Relaxed surfaces of HgZn2Te3 (Imm2)

Miller indices refer to the conventional cell with roughly a = 13.3 Å, b = 4.5 Å, c = 6.3 Å. A slab's termination, or an adsorbate's site, needn't be the most stable one. Unless it was free, the lattice is the bulk crystal's, which may come from another functional.

A (100) slab (2 Hg, 6 Te and 4 Zn atoms), relaxed in r2SCAN with the first 4 atoms held:
12
Lattice="4.4146 0 0 0 6.2816 0 0 0 25.283" pbc="T T F"
Te 2.207 4.794 11.439
Zn 0 6.279 11.521
Te 0 1.399 13.762
Hg 2.207 3.169 13.762
Te 2.207 4.408 6.929
Hg 0 5.861 7.727
Zn 2.207 3.212 9.265
Te 0 1.705 9.49
Zn 0 0.062 16.069
Te 2.207 4.838 16.054
Zn 2.207 2.737 17.563
Te 0 1.544 18.242

A (010) slab (5 Hg, 15 Te and 10 Zn atoms), relaxed in r2SCAN:
30
Lattice="6.2816 0 0 0 13.2643 0 0 0 23.0891" pbc="T T F"
Te 4.55 0 6.821
Te 4.826 4.27 7.004
Te 4.826 8.994 7.004
Hg 3.529 6.632 7.648
Zn 3.478 2.183 7.702
Zn 3.478 11.081 7.702
Hg 6.114 0 9.164
Zn 6.142 4.386 9.28
Te 1.282 6.632 9.307
Zn 6.142 8.879 9.28
Te 1.521 2.296 9.382
Te 1.521 10.969 9.382
Te 4.501 0 11.545
Zn 3.048 2.211 11.545
Te 4.699 4.308 11.545
Hg 3.034 6.632 11.545
Te 4.699 8.956 11.545
Zn 3.048 11.054 11.545
Te 1.521 2.296 13.707
Te 1.521 10.969 13.707
Zn 6.142 4.386 13.809
Te 1.282 6.632 13.782
Zn 6.142 8.879 13.809
Hg 6.114 0 13.925
Zn 3.478 2.183 15.387
Hg 3.529 6.632 15.441
Zn 3.478 11.081 15.387
Te 4.826 4.27 16.085
Te 4.826 8.994 16.085
Te 4.55 0 16.268

A (100) slab (2 Hg, 6 Te and 4 Zn atoms), relaxed in r2SCAN:
12
Lattice="4.4146 0 0 0 6.2816 0 0 0 25.5382" pbc="T T F"
Te 0 1.649 6.918
Zn 2.207 2.767 7.746
Hg 0 0.157 9.29
Te 2.207 4.651 9.516
Te 0 1.715 11.715
Zn 2.207 3.215 11.757
Zn 0 0.074 13.781
Te 2.207 4.856 13.823
Te 0 1.51 16.022
Hg 2.207 3.298 16.248
Zn 0 5.907 17.793
Te 2.207 4.79 18.62

A (312) slab (5 Hg, 15 Te and 10 Zn atoms), relaxed in r2SCAN with the first 6 atoms held:
30
Lattice="7.663 0 0 0.0314 10.8356 0 0 0 23.355" pbc="T T F"
Te 6.469 6.409 11.56
Te 3.703 2.65 11.683
Hg 6.38 3.585 11.7
Zn 1.321 7.214 11.694
Zn 3.833 10.826 11.664
Te 1.364 9.873 11.795
Te 1.366 10.046 6.884
Te 6.148 6.355 7.104
Te 3.771 2.775 7.206
Hg 0.953 7.44 7.742
Zn 3.501 0.269 7.818
Zn 6.011 3.887 7.862
Hg 0.148 10.725 9.333
Te 0.1 2.75 9.372
Zn 2.614 3.605 9.421
Zn 5.127 7.207 9.377
Te 5.067 9.879 9.497
Te 2.657 6.261 9.608
Te 2.505 6.236 13.847
Te 5.197 10.007 13.781
Te 0.099 2.599 13.985
Zn 2.587 3.575 13.953
Hg 5.213 7.179 14.019
Zn 0.063 10.757 13.986
Zn 6.099 3.829 15.535
Zn 0.918 7.374 15.53
Hg 3.376 0.305 15.605
Te 3.765 2.969 16.233
Te 1.05 9.855 16.259
Te 6.415 6.254 16.383

A (310) slab (10 Hg, 30 Te and 20 Zn atoms), relaxed in r2SCAN:
60
Lattice="6.2816 0 0 0 18.744 0 0 0 29.9231" pbc="T T F"
Hg 6.231 15.704 8.361
Zn 0.026 3.132 8.545
Te 4.313 13.919 8.528
Te 4.671 1.307 8.595
Te 1.614 4.997 8.557
Zn 0.033 9.302 8.595
Te 1.816 10.972 8.592
Te 4.548 7.623 8.764
Te 1.86 17.462 8.75
Hg 3.169 3.195 10.194
Hg 6.239 12.527 10.19
Zn 0.007 6.262 10.308
Zn 3.125 9.328 10.284
Zn 3.143 15.631 10.256
Zn 0.037 18.735 10.275
Te 1.424 1.628 11.823
Te 1.62 7.752 11.812
Te 4.553 10.93 11.836
Te 4.816 17.084 11.753
Te 4.809 4.757 11.93
Te 1.63 14.138 11.878
Hg 3.186 0.016 13.351
Zn 0.01 3.16 13.445
Zn 3.15 6.245 13.378
Zn 3.12 12.526 13.387
Zn 0.008 15.597 13.378
Hg 0.018 9.407 13.459
Te 1.662 4.639 14.893
Te 4.796 13.971 14.861
Te 1.405 17.213 14.931
Te 4.803 1.643 15.031
Te 4.545 7.813 14.992
Te 1.655 11.055 15.062
Zn 0.009 0.037 16.545
Zn 3.151 3.122 16.478
Zn 3.149 9.429 16.545
Zn 6.26 12.5 16.537
Hg 3.159 15.619 16.464
Hg 0.046 6.266 16.572
Te 1.669 1.525 17.993
Te 4.771 10.888 18.045
Te 4.565 4.654 18.1
Te 1.412 14.096 18.087
Te 4.76 17.274 18.111
Te 1.675 7.942 18.171
Zn 3.148 0.02 19.615
Zn 3.178 6.291 19.648
Zn 6.266 15.698 19.639
Hg 0.028 3.087 19.729
Zn 0.002 9.395 19.667
Hg 3.098 12.499 19.734
Te 5.001 7.564 21.173
Te 1.407 17.403 21.159
Te 1.531 4.975 21.328
Te 4.957 14.054 21.331
Zn 3.174 15.724 21.328
Te 4.755 1.285 21.366
Zn 3.166 3.15 21.378
Te 1.172 11.107 21.395
Hg 3.09 9.322 21.563
